Relaxed structures: R-3m RbLaSe2(0001) on P63/mmc BN(0001)

2 cells of RbLaSe2(0001) on 6 of BN(0001), with [11-20] along [1-100]; the film is strained by −2.5% and −2.5% in the plane and +2.1% along its normal. The learned potential PET-MAD placed the film on the substrate, for up to three pairs of terminations. DFT then relaxed up to 6 Å on each side of the interface, with the rest of the substrate held and the rest of the film rigid, and the same atoms of each slab alone.

The interface (36 B, 6 La, 36 N, 6 Rb and 12 Se atoms), relaxed in r2SCAN+rVV10:
96
Lattice="0 4.3341 0 -7.5069 0 0 0 0 57.6" pbc="T T F"
N -6.239 0.723 7.135
N -3.737 0.723 7.135
N -1.235 0.723 7.135
B -7.49 1.445 7.136
B -4.988 1.445 7.136
B -2.486 1.445 7.136
N -7.49 2.89 7.135
N -4.988 2.89 7.135
N -2.486 2.89 7.135
B -6.239 3.612 7.136
B -3.737 3.612 7.136
B -1.234 3.612 7.136
B -6.265 0.713 10.458
B -3.763 0.713 10.458
B -1.261 0.713 10.458
N -5.014 1.436 10.458
N -2.512 1.436 10.458
N -0.01 1.436 10.458
B -5.014 2.88 10.458
B -2.512 2.88 10.458
B -0.01 2.88 10.458
N -6.266 3.603 10.458
N -3.763 3.603 10.458
N -1.261 3.603 10.458
N -6.256 0.722 13.827
N -3.753 0.722 13.827
N -1.251 0.722 13.827
B -5.005 1.445 13.827
B -2.502 1.445 13.827
B 0 1.445 13.827
N -5.005 2.889 13.827
N -2.502 2.889 13.827
N 0 2.889 13.827
B -6.256 3.612 13.827
B -3.753 3.612 13.827
B -1.251 3.612 13.827
B -6.256 0.722 17.063
B -3.753 0.722 17.063
B -1.251 0.722 17.063
N -5.005 1.445 17.063
N -2.502 1.445 17.063
N 0 1.445 17.063
B -5.005 2.889 17.063
B -2.502 2.889 17.063
B 0 2.889 17.063
N -6.256 3.612 17.063
N -3.753 3.612 17.063
N -1.251 3.612 17.063
N -6.246 0.717 20.398
N -3.744 0.717 20.398
N -1.242 0.717 20.399
B -7.497 1.439 20.398
B -4.995 1.439 20.398
B -2.493 1.439 20.398
N -7.497 2.884 20.399
N -4.995 2.884 20.398
N -2.493 2.884 20.398
B -6.246 3.606 20.398
B -3.744 3.606 20.398
B -1.242 3.607 20.398
B -6.243 0.706 23.735
B -3.747 0.706 23.737
B -1.241 0.708 23.72
N -7.497 1.429 23.73
N -4.995 1.429 23.733
N -2.492 1.429 23.733
B -7.493 2.874 23.715
B -4.995 2.872 23.739
B -2.497 2.874 23.717
N -6.245 3.596 23.729
N -3.744 3.596 23.729
N -1.241 3.595 23.722
Rb -1.224 2.82 26.98
Se -7.445 0.658 28.976
Se -3.692 2.828 29.011
La -6.173 2.827 30.641
La -2.458 0.66 30.68
Se -4.96 0.66 32.331
Se -1.169 2.828 32.33
Rb -7.442 0.661 34.683
Rb -3.689 2.828 34.683
Se -2.439 0.663 37.043
Se -6.193 2.83 37.043
La -4.94 0.662 38.709
La -1.187 2.829 38.709
Se -7.441 0.662 40.373
Se -3.688 2.829 40.373
Rb -2.438 0.661 42.733
Rb -6.191 2.828 42.733
Se -4.941 0.663 45.093
Se -1.188 2.83 45.093
La -7.425 0.661 46.743
La -3.711 2.827 46.766
Se -2.438 0.661 48.42
Se -6.186 2.829 48.393
Rb -1.167 2.824 50.46

The strained slab of R-3m RbLaSe2(0001) alone (6 La, 6 Rb and 12 Se atoms), relaxed in r2SCAN+rVV10:
24
Lattice="0 4.3341 0 -7.5069 0 0 0 0 38.4" pbc="T T F"
Rb -1.214 2.834 7.468
Se -7.441 0.666 9.463
Se -3.677 2.833 9.506
La -6.163 2.833 11.128
La -2.448 0.666 11.175
Se -4.954 0.666 12.813
Se -1.157 2.833 12.816
Rb -7.433 0.664 15.16
Rb -3.679 2.832 15.16
Se -2.429 0.666 17.52
Se -6.183 2.833 17.52
La -4.931 0.665 19.186
La -1.177 2.832 19.186
Se -7.432 0.665 20.85
Se -3.678 2.832 20.85
Rb -2.428 0.664 23.209
Rb -6.181 2.832 23.209
Se -4.932 0.666 25.569
Se -1.178 2.833 25.569
La -7.415 0.664 27.219
La -3.701 2.83 27.243
Se -2.428 0.664 28.896
Se -6.176 2.832 28.869
Rb -1.157 2.826 30.937
